Relaxed crystal structures

La11In20SbO48 (F222), relaxed in HSE06:
{"group": "F222", "cell": {"a": 13.311, "b": 18.846, "c": 18.877}, "sites": [["La", "4a", 0, 0, 0], ["La", "4b", 0, 0, 0.5], ["La", "4c", 0.25, 0.25, 0.25], ["La", "16k", 0.1249, 0.1875, 0.0626], ["La", "16k", 0.126, 0.0629, 0.6875], ["In", "8e", 0.2502, 0, 0], ["In", "8j", 0.5026, 0.25, 0.25], ["In", "16k", 0.1244, 0.1252, 0.3749], ["In", "16k", 0.1251, 0.0625, 0.1875], ["In", "16k", 0.1251, 0.1881, 0.5627], ["In", "16k", 0.126, 0.1259, 0.8748], ["Sb", "4d", 0.25, 0.25, 0.75], ["O", "16k", 0.025, 0.0841, 0.1084], ["O", "16k", 0.0262, 0.1079, 0.5839], ["O", "16k", 0.0658, 0.0622, 0.2874], ["O", "16k", 0.0662, 0.212, 0.9385], ["O", "16k", 0.0995, 0.2296, 0.3285], ["O", "16k", 0.1068, 0.1732, 0.7704], ["O", "16k", 0.1491, 0.0205, 0.4209], ["O", "16k", 0.1492, 0.0789, 0.9793], ["O", "16k", 0.1834, 0.0378, 0.8117], ["O", "16k", 0.1829, 0.1884, 0.4623], ["O", "16k", 0.2244, 0.1677, 0.6426], ["O", "16k", 0.2247, 0.1422, 0.1663]]}

La12In20O47Te (P1), relaxed in HSE06:
{"group": "P1", "cell": {"a": 11.601, "b": 11.626, "c": 11.709, "alpha": 109.45, "beta": 109.62, "gamma": 109.42}, "sites": [["La", "1a", 0.125, 0.875, 0.75], ["La", "1a", 0.8694, 0.1107, 0.236], ["La", "1a", 0.1262, 0.7474, 0.3752], ["La", "1a", 0.8736, 0.2477, 0.6145], ["La", "1a", 0.3784, 0.6293, 0.255], ["La", "1a", 0.6274, 0.3704, 0.7502], ["La", "1a", 0.3786, 0.2498, 0.1214], ["La", "1a", 0.6263, 0.7462, 0.8729], ["La", "1a", 0.7464, 0.6232, 0.3718], ["La", "1a", 0.2585, 0.3577, 0.6481], ["La", "1a", 0.2522, 0.8756, 0.1265], ["La", "1a", 0.7393, 0.1124, 0.8698], ["In", "1a", -0.0042, -0.0133, -0.0074], ["In", "1a", -0.007, -0.0084, 0.4932], ["In", "1a", 0.5, -0.0004, 0.4999], ["In", "1a", 0.4966, 0.4945, 0.4971], ["In", "1a", -0.0067, 0.5087, 0.509], ["In", "1a", 0.4985, -0.0029, -0.0022], ["In", "1a", 0.5065, 0.5, 0.0032], ["In", "1a", 0.0033, 0.5069, -0.0006], ["In", "1a", 0.3762, 0.1154, 0.747], ["In", "1a", 0.6224, 0.8732, 0.2468], ["In", "1a", 0.3697, 0.743, 0.6222], ["In", "1a", 0.6199, 0.2462, 0.3738], ["In", "1a", 0.1033, 0.3432, 0.1498], ["In", "1a", 0.8763, 0.6193, 0.7525], ["In", "1a", 0.1269, 0.2397, 0.8678], ["In", "1a", 0.8737, 0.7468, 0.1256], ["In", "1a", 0.7571, 0.3755, 0.128], ["In", "1a", 0.2522, 0.6246, 0.8734], ["In", "1a", 0.2442, 0.124, 0.3709], ["In", "1a", 0.7444, 0.8691, 0.6209], ["Te", "1a", 0.1442, 0.4205, 0.4109], ["O", "1a", 0.9131, 0.6274, 0.5957], ["O", "1a", 0.9971, 0.2987, 0.9254], ["O", "1a", 0.0342, 0.7115, 0.1264], ["O", "1a", 0.4251, 0.3191, 0.7953], ["O", "1a", 0.582, 0.6743, 0.2074], ["O", "1a", 0.531, 0.9062, 0.824], ["O", "1a", 0.4667, 0.0905, 0.1733], ["O", "1a", 0.9447, 0.1464, 0.0712], ["O", "1a", 0.0343, 0.8187, 0.9061], ["O", "1a", 0.4536, 0.6159, 0.64], ["O", "1a", 0.5765, 0.4029, 0.3726], ["O", "1a", 0.5352, 0.1229, 0.7065], ["O", "1a", 0.4693, 0.8757, 0.2951], ["O", "1a", 0.0731, 0.2004, 0.6706], ["O", "1a", 0.9164, 0.7874, 0.3232], ["O", "1a", 0.6755, 0.588, 0.9651], ["O", "1a", 0.3267, 0.3989, 0.0173], ["O", "1a", 0.0886, 0.1207, 0.4189], ["O", "1a", 0.9018, 0.87, 0.5769], ["O", "1a", 0.6274, 0.2067, 0.5336], ["O", "1a", 0.3748, 0.7945, 0.4699], ["O", "1a", 0.7086, 0.1729, 0.0826], ["O", "1a", 0.2928, 0.8247, 0.9187], ["O", "1a", 0.8732, 0.9031, 0.0822], ["O", "1a", 0.1264, 0.0876, 0.9181], ["O", "1a", 0.7947, 0.3692, 0.9668], ["O", "1a", 0.2124, 0.6317, 0.0318], ["O", "1a", 0.8236, 0.2934, 0.4232], ["O", "1a", 0.1783, 0.7272, 0.5962], ["O", "1a", 0.4041, 0.3223, 0.5348], ["O", "1a", 0.5878, 0.6686, 0.4607], ["O", "1a", 0.7148, 0.037, 0.6315], ["O", "1a", 0.2921, 0.9681, 0.3738], ["O", "1a", 0.6748, 0.5666, 0.7051], ["O", "1a", 0.32, 0.4066, 0.2552], ["O", "1a", 0.0907, 0.4612, 0.678], ["O", "1a", 0.9035, 0.5388, 0.3286], ["O", "1a", 0.6258, 0.9153, 0.0909], ["O", "1a", 0.3733, 0.0789, 0.9049], ["O", "1a", 0.7861, 0.9035, 0.8166], ["O", "1a", 0.2041, 0.0766, 0.172], ["O", "1a", 0.8227, 0.0321, 0.402], ["O", "1a", 0.1724, 0.9689, 0.593], ["O", "1a", 0.4084, 0.5775, 0.8717], ["O", "1a", 0.5978, 0.4177, 0.1285], ["O", "1a", 0.8779, 0.4576, 0.7903], ["O", "1a", 0.1323, 0.5444, 0.1998]]}

La3In5O12 (Ia-3d), no spin, relaxed in HSE06:
{"group": "Ia-3d", "cell": {"a": 13.348}, "sites": [["La", "24c", 0.125, 0, 0.25], ["In", "16a", 0, 0, 0], ["In", "24d", 0.375, 0, 0.25], ["O", "96h", 0.024, 0.0581, 0.6506]]}

La12In20O47Se (P1), relaxed in HSE06:
{"group": "P1", "cell": {"a": 11.599, "b": 11.604, "c": 11.659, "alpha": 109.41, "beta": 109.47, "gamma": 109.58}, "sites": [["La", "1a", 0.125, 0.875, 0.75], ["La", "1a", 0.8702, 0.1131, 0.2406], ["La", "1a", 0.1235, 0.746, 0.375], ["La", "1a", 0.8747, 0.2465, 0.6225], ["La", "1a", 0.3774, 0.6257, 0.25], ["La", "1a", 0.6263, 0.3703, 0.749], ["La", "1a", 0.3789, 0.2479, 0.123], ["La", "1a", 0.6251, 0.746, 0.8719], ["La", "1a", 0.7466, 0.6223, 0.3727], ["La", "1a", 0.2596, 0.3607, 0.6468], ["La", "1a", 0.2506, 0.873, 0.1251], ["La", "1a", 0.7424, 0.116, 0.8677], ["In", "1a", -0.0028, -0.0103, -0.0063], ["In", "1a", -0.0043, -0.0068, 0.4954], ["In", "1a", 0.4971, -0.0048, 0.4979], ["In", "1a", 0.4954, 0.4934, 0.4965], ["In", "1a", -0.0091, 0.5066, 0.5088], ["In", "1a", 0.4991, -0.0039, -0.0027], ["In", "1a", 0.5048, 0.4993, 0.0037], ["In", "1a", -0.0004, 0.4986, -0.0058], ["In", "1a", 0.3758, 0.116, 0.7474], ["In", "1a", 0.6237, 0.8733, 0.2486], ["In", "1a", 0.3669, 0.7393, 0.6212], ["In", "1a", 0.6224, 0.2448, 0.3744], ["In", "1a", 0.1201, 0.3516, 0.1949], ["In", "1a", 0.8731, 0.6225, 0.7519], ["In", "1a", 0.1244, 0.2448, 0.8724], ["In", "1a", 0.8746, 0.7467, 0.1248], ["In", "1a", 0.7543, 0.3732, 0.1267], ["In", "1a", 0.2503, 0.6234, 0.8728], ["In", "1a", 0.2454, 0.1221, 0.3718], ["In", "1a", 0.7452, 0.8677, 0.6214], ["Se", "1a", 0.1299, 0.4104, 0.4216], ["O", "1a", 0.9121, 0.6287, 0.5951], ["O", "1a", 0.9671, 0.2875, 0.8727], ["O", "1a", 0.0329, 0.7054, 0.1267], ["O", "1a", 0.4243, 0.32, 0.7974], ["O", "1a", 0.5829, 0.6738, 0.2083], ["O", "1a", 0.5296, 0.9035, 0.8219], ["O", "1a", 0.4665, 0.0891, 0.1732], ["O", "1a", 0.9524, 0.1561, 0.0717], ["O", "1a", 0.0347, 0.8206, 0.9071], ["O", "1a", 0.441, 0.6055, 0.637], ["O", "1a", 0.5803, 0.4025, 0.3739], ["O", "1a", 0.5337, 0.122, 0.7055], ["O", "1a", 0.4664, 0.8714, 0.292], ["O", "1a", 0.0812, 0.2014, 0.6733], ["O", "1a", 0.9164, 0.7874, 0.3233], ["O", "1a", 0.675, 0.5892, 0.9656], ["O", "1a", 0.3249, 0.4036, 0.0271], ["O", "1a", 0.0886, 0.1196, 0.4167], ["O", "1a", 0.904, 0.8706, 0.5789], ["O", "1a", 0.6267, 0.2039, 0.5334], ["O", "1a", 0.3679, 0.7869, 0.4652], ["O", "1a", 0.7092, 0.1713, 0.0814], ["O", "1a", 0.2921, 0.824, 0.9181], ["O", "1a", 0.8747, 0.905, 0.0827], ["O", "1a", 0.1275, 0.0906, 0.9191], ["O", "1a", 0.7918, 0.3678, 0.9653], ["O", "1a", 0.2098, 0.6293, 0.0315], ["O", "1a", 0.8246, 0.2915, 0.4203], ["O", "1a", 0.1743, 0.7194, 0.5925], ["O", "1a", 0.4044, 0.3206, 0.5355], ["O", "1a", 0.5888, 0.6683, 0.4613], ["O", "1a", 0.7055, 0.0276, 0.6242], ["O", "1a", 0.2904, 0.9644, 0.3716], ["O", "1a", 0.6721, 0.5715, 0.7059], ["O", "1a", 0.3304, 0.4104, 0.2744], ["O", "1a", 0.0891, 0.4613, 0.6774], ["O", "1a", 0.9041, 0.5359, 0.3273], ["O", "1a", 0.6268, 0.9154, 0.0919], ["O", "1a", 0.3733, 0.0786, 0.9057], ["O", "1a", 0.7877, 0.9061, 0.8191], ["O", "1a", 0.2056, 0.079, 0.173], ["O", "1a", 0.824, 0.032, 0.4036], ["O", "1a", 0.1735, 0.965, 0.5908], ["O", "1a", 0.4076, 0.5775, 0.8744], ["O", "1a", 0.5954, 0.4158, 0.1277], ["O", "1a", 0.8725, 0.4616, 0.7891], ["O", "1a", 0.1288, 0.5285, 0.192]]}

La12In20O47S (P1), relaxed in HSE06:
{"group": "P1", "cell": {"a": 11.589, "b": 11.593, "c": 11.637, "alpha": 109.41, "beta": 109.46, "gamma": 109.57}, "sites": [["La", "1a", 0.125, 0.875, 0.75], ["La", "1a", 0.8704, 0.1138, 0.2415], ["La", "1a", 0.1236, 0.7462, 0.3746], ["La", "1a", 0.8751, 0.2473, 0.6226], ["La", "1a", 0.3768, 0.6253, 0.2497], ["La", "1a", 0.6261, 0.3707, 0.749], ["La", "1a", 0.3779, 0.2482, 0.1235], ["La", "1a", 0.6246, 0.7462, 0.872], ["La", "1a", 0.7471, 0.6226, 0.3732], ["La", "1a", 0.2595, 0.3651, 0.643], ["La", "1a", 0.2502, 0.8732, 0.125], ["La", "1a", 0.744, 0.1176, 0.869], ["In", "1a", -0.0023, -0.0083, -0.0054], ["In", "1a", -0.003, -0.0052, 0.4967], ["In", "1a", 0.4975, -0.0044, 0.4985], ["In", "1a", 0.4957, 0.4942, 0.4971], ["In", "1a", -0.0073, 0.506, 0.5076], ["In", "1a", 0.4989, -0.0036, -0.0024], ["In", "1a", 0.5038, 0.4991, 0.0031], ["In", "1a", -0.0006, 0.4986, -0.0047], ["In", "1a", 0.3754, 0.1179, 0.748], ["In", "1a", 0.6238, 0.8733, 0.249], ["In", "1a", 0.3676, 0.7397, 0.6217], ["In", "1a", 0.6227, 0.2455, 0.3745], ["In", "1a", 0.1214, 0.3568, 0.2071], ["In", "1a", 0.873, 0.6231, 0.7515], ["In", "1a", 0.1244, 0.246, 0.873], ["In", "1a", 0.8745, 0.7472, 0.1249], ["In", "1a", 0.7533, 0.3731, 0.1265], ["In", "1a", 0.25, 0.6236, 0.8734], ["In", "1a", 0.246, 0.1219, 0.3723], ["In", "1a", 0.7462, 0.8691, 0.622], ["S", "1a", 0.117, 0.3997, 0.4177], ["O", "1a", 0.9131, 0.6285, 0.5946], ["O", "1a", 0.9665, 0.2882, 0.872], ["O", "1a", 0.0329, 0.706, 0.1264], ["O", "1a", 0.423, 0.3212, 0.7961], ["O", "1a", 0.5829, 0.6737, 0.2088], ["O", "1a", 0.5299, 0.903, 0.822], ["O", "1a", 0.4662, 0.0894, 0.1734], ["O", "1a", 0.9551, 0.1597, 0.075], ["O", "1a", 0.0344, 0.8215, 0.9071], ["O", "1a", 0.4328, 0.599, 0.6348], ["O", "1a", 0.5805, 0.4033, 0.3737], ["O", "1a", 0.5336, 0.1226, 0.7062], ["O", "1a", 0.4661, 0.8714, 0.292], ["O", "1a", 0.0821, 0.2034, 0.6738], ["O", "1a", 0.9167, 0.7881, 0.3238], ["O", "1a", 0.6748, 0.5897, 0.9656], ["O", "1a", 0.325, 0.4044, 0.0291], ["O", "1a", 0.0893, 0.1203, 0.4167], ["O", "1a", 0.9047, 0.8712, 0.5796], ["O", "1a", 0.6265, 0.2045, 0.5336], ["O", "1a", 0.3687, 0.7867, 0.4655], ["O", "1a", 0.7088, 0.1712, 0.0811], ["O", "1a", 0.2915, 0.824, 0.9179], ["O", "1a", 0.8741, 0.9052, 0.0822], ["O", "1a", 0.1272, 0.0907, 0.9183], ["O", "1a", 0.7916, 0.3686, 0.9655], ["O", "1a", 0.2096, 0.6285, 0.0323], ["O", "1a", 0.8246, 0.2916, 0.4199], ["O", "1a", 0.1738, 0.7164, 0.5899], ["O", "1a", 0.405, 0.3208, 0.5349], ["O", "1a", 0.5892, 0.6694, 0.4628], ["O", "1a", 0.706, 0.0286, 0.6245], ["O", "1a", 0.2904, 0.964, 0.3719], ["O", "1a", 0.672, 0.5738, 0.7064], ["O", "1a", 0.3297, 0.4121, 0.2784], ["O", "1a", 0.0898, 0.4625, 0.677], ["O", "1a", 0.9044, 0.5355, 0.3269], ["O", "1a", 0.626, 0.9149, 0.0916], ["O", "1a", 0.3734, 0.0792, 0.9061], ["O", "1a", 0.788, 0.9081, 0.8202], ["O", "1a", 0.2061, 0.0795, 0.1733], ["O", "1a", 0.8242, 0.0322, 0.4043], ["O", "1a", 0.1737, 0.9647, 0.5912], ["O", "1a", 0.4077, 0.5786, 0.8752], ["O", "1a", 0.5946, 0.4157, 0.1274], ["O", "1a", 0.8724, 0.4626, 0.7895], ["O", "1a", 0.1281, 0.53, 0.1957]]}

La11ScIn20O48 (F222), relaxed in HSE06:
{"group": "F222", "cell": {"a": 13.254, "b": 18.781, "c": 18.9}, "sites": [["La", "4a", 0, 0, 0], ["La", "4b", 0, 0, 0.5], ["La", "4c", 0.25, 0.25, 0.25], ["La", "16k", 0.1243, 0.1874, 0.063], ["La", "16k", 0.1268, 0.0641, 0.6875], ["Sc", "4d", 0.25, 0.25, 0.75], ["In", "8e", 0.2504, 0, 0], ["In", "8j", 0.5068, 0.25, 0.25], ["In", "16k", 0.124, 0.1252, 0.3745], ["In", "16k", 0.1248, 0.0622, 0.1876], ["In", "16k", 0.1249, 0.188, 0.5619], ["In", "16k", 0.1281, 0.1274, 0.8746], ["O", "16k", 0.0236, 0.0846, 0.1094], ["O", "16k", 0.0259, 0.1075, 0.5832], ["O", "16k", 0.0638, 0.0633, 0.2868], ["O", "16k", 0.0659, 0.2119, 0.9392], ["O", "16k", 0.097, 0.2298, 0.3277], ["O", "16k", 0.1189, 0.1782, 0.771], ["O", "16k", 0.1492, 0.0792, 0.9793], ["O", "16k", 0.1498, 0.02, 0.4201], ["O", "16k", 0.183, 0.0384, 0.8113], ["O", "16k", 0.1827, 0.1883, 0.4616], ["O", "16k", 0.2222, 0.1691, 0.6428], ["O", "16k", 0.225, 0.1423, 0.1668]]}

La11LuIn20O48 (F222), relaxed in HSE06:
{"group": "F222", "cell": {"a": 13.299, "b": 18.811, "c": 18.857}, "sites": [["La", "4a", 0, 0, 0], ["La", "4b", 0, 0, 0.5], ["La", "4c", 0.25, 0.25, 0.25], ["La", "16k", 0.1247, 0.1876, 0.0626], ["La", "16k", 0.1258, 0.0636, 0.6879], ["Lu", "4d", 0.25, 0.25, 0.75], ["In", "8e", 0.2503, 0, 0], ["In", "8j", 0.5033, 0.25, 0.25], ["In", "16k", 0.1243, 0.1251, 0.3749], ["In", "16k", 0.1252, 0.0623, 0.1873], ["In", "16k", 0.1259, 0.1882, 0.5632], ["In", "16k", 0.1267, 0.1266, 0.8745], ["O", "16k", 0.0246, 0.0842, 0.1086], ["O", "16k", 0.0265, 0.1079, 0.5839], ["O", "16k", 0.0653, 0.0624, 0.287], ["O", "16k", 0.0661, 0.212, 0.9387], ["O", "16k", 0.0991, 0.2296, 0.3284], ["O", "16k", 0.1104, 0.1751, 0.7706], ["O", "16k", 0.1491, 0.0203, 0.4206], ["O", "16k", 0.1495, 0.0791, 0.979], ["O", "16k", 0.1831, 0.1882, 0.4625], ["O", "16k", 0.1837, 0.0381, 0.8118], ["O", "16k", 0.2237, 0.1697, 0.6445], ["O", "16k", 0.2249, 0.1422, 0.1663]]}

La11YIn20O48 (F222), relaxed in HSE06:
{"group": "F222", "cell": {"a": 13.31, "b": 18.823, "c": 18.858}, "sites": [["La", "4a", 0, 0, 0], ["La", "4b", 0, 0, 0.5], ["La", "4c", 0.25, 0.25, 0.25], ["La", "16k", 0.1247, 0.1876, 0.0626], ["La", "16k", 0.1256, 0.0634, 0.6879], ["Y", "4d", 0.25, 0.25, 0.75], ["In", "8e", 0.2503, 0, 0], ["In", "8j", 0.5026, 0.25, 0.25], ["In", "16k", 0.1244, 0.1251, 0.3749], ["In", "16k", 0.1252, 0.0623, 0.1873], ["In", "16k", 0.1263, 0.1263, 0.8746], ["In", "16k", 0.1258, 0.1881, 0.5632], ["O", "16k", 0.0248, 0.0842, 0.1085], ["O", "16k", 0.0264, 0.108, 0.584], ["O", "16k", 0.0656, 0.0623, 0.2872], ["O", "16k", 0.0663, 0.2121, 0.9386], ["O", "16k", 0.0995, 0.2296, 0.3285], ["O", "16k", 0.1084, 0.1743, 0.7706], ["O", "16k", 0.1491, 0.0204, 0.4208], ["O", "16k", 0.1494, 0.079, 0.9791], ["O", "16k", 0.1831, 0.1882, 0.4625], ["O", "16k", 0.1836, 0.038, 0.8118], ["O", "16k", 0.2239, 0.1691, 0.6441], ["O", "16k", 0.2249, 0.1422, 0.1663]]}
